Relaxed structures: In0.1875Al0.125Ga0.6875As/Al0.9375Ga0.0625As on GaAs(001)

Each layer is strained to the substrate's lattice, and an alloy is one quasirandom cell.

A superlattice of the two layers (Al25As48Ga18In5), relaxed in r2SCAN:
96
Lattice="7.9917 0 0 0 7.9917 0 0 0 34.4747" pbc="T T T"
Ga 0 3.996 0.727
In 0 0 0.763
In 3.995 0 0.77
Ga 3.996 3.996 0.763
As 1.976 3.996 2.179
As 6.015 3.995 2.179
As 1.995 0 2.39
As 5.996 0 2.39
Ga 1.977 2.053 3.687
Ga 6.013 2.053 3.688
Ga 1.976 5.938 3.687
Ga 6.012 5.938 3.686
As -0.001 2.008 5.145
As 3.995 2.103 5.054
As 3.995 5.89 5.053
As 7.989 5.982 5.142
In 3.994 -0.001 6.57
Ga 0 3.997 6.558
Ga 3.995 3.997 6.556
Al -0.001 7.988 6.579
As 1.998 3.987 7.966
As 5.994 3.995 7.965
As 6.086 0 8.105
As 1.9 7.989 8.107
Al 1.982 2.043 9.446
Ga 6.008 2.05 9.448
Ga 1.983 5.935 9.441
Ga 6.008 5.94 9.444
As 3.993 2.091 10.833
As 3.996 5.904 10.834
As 0.002 2.112 10.868
As 0 5.883 10.869
In 3.998 0.002 12.366
In 7.99 0.002 12.369
Ga 3.997 3.997 12.358
Ga 7.989 3.997 12.4
As 2.008 3.997 13.814
As 5.983 3.998 13.816
As 2 0.001 13.989
As 5.993 0.001 13.991
Ga 2.002 2.04 15.306
Ga 5.99 2.04 15.307
Ga 2.002 5.954 15.306
Ga 5.99 5.954 15.308
As 0.001 2.026 16.724
As 3.996 2.024 16.731
As 0.001 5.967 16.724
As 3.996 5.97 16.731
Al 0.001 0.001 18.111
Al 3.996 0.001 18.118
Al 0.001 3.997 18.161
Al 3.996 3.997 18.164
As 1.997 0.001 19.539
As 5.996 0.001 19.538
As 1.998 3.996 19.573
As 5.995 3.997 19.572
Al 1.998 1.992 20.974
Al 5.995 1.992 20.972
Al 1.998 6.002 20.972
Al 5.995 6.002 20.972
As -0.001 1.996 22.391
As 3.998 1.996 22.39
As 0.001 5.997 22.388
As 3.997 5.998 22.388
Al 0.001 3.998 23.806
Al 3.996 3.998 23.806
Al 0.001 7.991 23.805
Al 3.996 7.991 23.806
As 1.998 0.001 25.217
As 5.995 0.004 25.216
As 1.998 3.996 25.226
As 5.995 3.993 25.225
Al 1.998 1.992 26.638
Al 5.995 1.992 26.642
Al 1.998 6.001 26.634
Ga 5.995 6 26.64
As 0.001 1.985 28.056
As 3.996 1.985 28.053
As 0.004 6.007 28.058
As 3.992 6.006 28.055
Al 3.998 3.995 29.444
Al 7.991 3.995 29.447
Al 3.998 0.001 29.493
Al 7.99 0.001 29.498
As 2 3.998 30.849
As 2.001 -0.001 30.924
As 5.991 0 30.926
As 5.992 3.996 30.85
Al 2.002 2.033 32.303
Al 5.99 2.033 32.305
Al 2.002 5.959 32.304
Al 5.99 5.959 32.305
As 0 2.084 33.696
As 3.995 2.091 33.713
As 0 5.909 33.697
As 3.996 5.901 33.713
